Relaxed structures: Cs2AuAs

Hydrostatic pressure was applied to Cs2AuAs. The atoms and the lattice relaxed at each pressure.

Cs2AuAs (Cmcm), relaxed in rSCAN (VASP):
{"group": "Cmcm", "cell": {"a": 11.152, "b": 7.823, "c": 6.81}, "sites": [["As", "4c", 0, 0.2345, 0.75], ["Au", "4a", 0, 0, 0], ["Cs", "8g", 0.1698, 0.3429, 0.25]]}

Cs2AuAs (Cmcm), at 2 GPa, relaxed in r2SCAN (our DFT code):
{"group": "Cmcm", "cell": {"a": 10.823, "b": 7.74, "c": 6.44}, "sites": [["As", "4c", 0, 0.2459, 0.75], ["Au", "4a", 0, 0, 0], ["Cs", "8g", 0.1723, 0.3482, 0.25]]}

Cs2AuAs (Cmcm), at 2 GPa, relaxed in PBEsol (our DFT code):
{"group": "Cmcm", "cell": {"a": 10.655, "b": 7.677, "c": 6.251}, "sites": [["As", "4c", 0, 0.2511, 0.75], ["Au", "4a", 0, 0, 0], ["Cs", "8g", 0.1729, 0.3489, 0.25]]}

Cs2AuAs (Cmcm), at 2 GPa, relaxed in rSCAN (VASP):
{"group": "Cmcm", "cell": {"a": 10.833, "b": 7.748, "c": 6.442}, "sites": [["As", "4c", 0, 0.2457, 0.75], ["Au", "4a", 0, 0, 0], ["Cs", "8g", 0.1722, 0.3484, 0.25]]}

Cs2AuAs (Cmcm), at 4 GPa, relaxed in r2SCAN (our DFT code):
{"group": "Cmcm", "cell": {"a": 10.614, "b": 7.658, "c": 6.228}, "sites": [["As", "4c", 0, 0.2529, 0.75], ["Au", "4a", 0, 0, 0], ["Cs", "8g", 0.1741, 0.3504, 0.25]]}

Cs2AuAs (Cmcm), at 4 GPa, relaxed in PBEsol (our DFT code):
{"group": "Cmcm", "cell": {"a": 10.452, "b": 7.585, "c": 6.06}, "sites": [["As", "4c", 0, 0.2581, 0.75], ["Au", "4a", 0, 0, 0], ["Cs", "8g", 0.1748, 0.3508, 0.25]]}

Cs2AuAs (Cmcm), at 4 GPa, relaxed in rSCAN (VASP):
{"group": "Cmcm", "cell": {"a": 10.623, "b": 7.665, "c": 6.232}, "sites": [["As", "4c", 0, 0.2527, 0.75], ["Au", "4a", 0, 0, 0], ["Cs", "8g", 0.174, 0.3506, 0.25]]}

Cs2AuAs (Cmcm), at 6 GPa, relaxed in r2SCAN (our DFT code):
{"group": "Cmcm", "cell": {"a": 10.455, "b": 7.579, "c": 6.081}, "sites": [["As", "4c", 0, 0.2581, 0.75], ["Au", "4a", 0, 0, 0], ["Cs", "8g", 0.1755, 0.3515, 0.25]]}

Cs2AuAs (Cmcm), at 6 GPa, relaxed in PBEsol (our DFT code):
{"group": "Cmcm", "cell": {"a": 10.297, "b": 7.501, "c": 5.926}, "sites": [["As", "4c", 0, 0.2635, 0.75], ["Au", "4a", 0, 0, 0], ["Cs", "8g", 0.1763, 0.3516, 0.25]]}

Cs2AuAs (Cmcm), at 6 GPa, relaxed in rSCAN (VASP):
{"group": "Cmcm", "cell": {"a": 10.465, "b": 7.585, "c": 6.085}, "sites": [["As", "4c", 0, 0.258, 0.75], ["Au", "4a", 0, 0, 0], ["Cs", "8g", 0.1755, 0.3517, 0.25]]}

Cs2AuAs (Cmcm), at 8 GPa, relaxed in r2SCAN (our DFT code):
{"group": "Cmcm", "cell": {"a": 10.325, "b": 7.506, "c": 5.968}, "sites": [["As", "4c", 0, 0.2625, 0.75], ["Au", "4a", 0, 0, 0], ["Cs", "8g", 0.1767, 0.3521, 0.25]]}

Cs2AuAs (Cmcm), at 8 GPa, relaxed in PBEsol (our DFT code):
{"group": "Cmcm", "cell": {"a": 10.171, "b": 7.424, "c": 5.823}, "sites": [["As", "4c", 0, 0.2679, 0.75], ["Au", "4a", 0, 0, 0], ["Cs", "8g", 0.1776, 0.3519, 0.25]]}

Cs2AuAs (Cmcm), at 8 GPa, relaxed in rSCAN (VASP):
{"group": "Cmcm", "cell": {"a": 10.335, "b": 7.511, "c": 5.975}, "sites": [["As", "4c", 0, 0.2623, 0.75], ["Au", "4a", 0, 0, 0], ["Cs", "8g", 0.1767, 0.3522, 0.25]]}
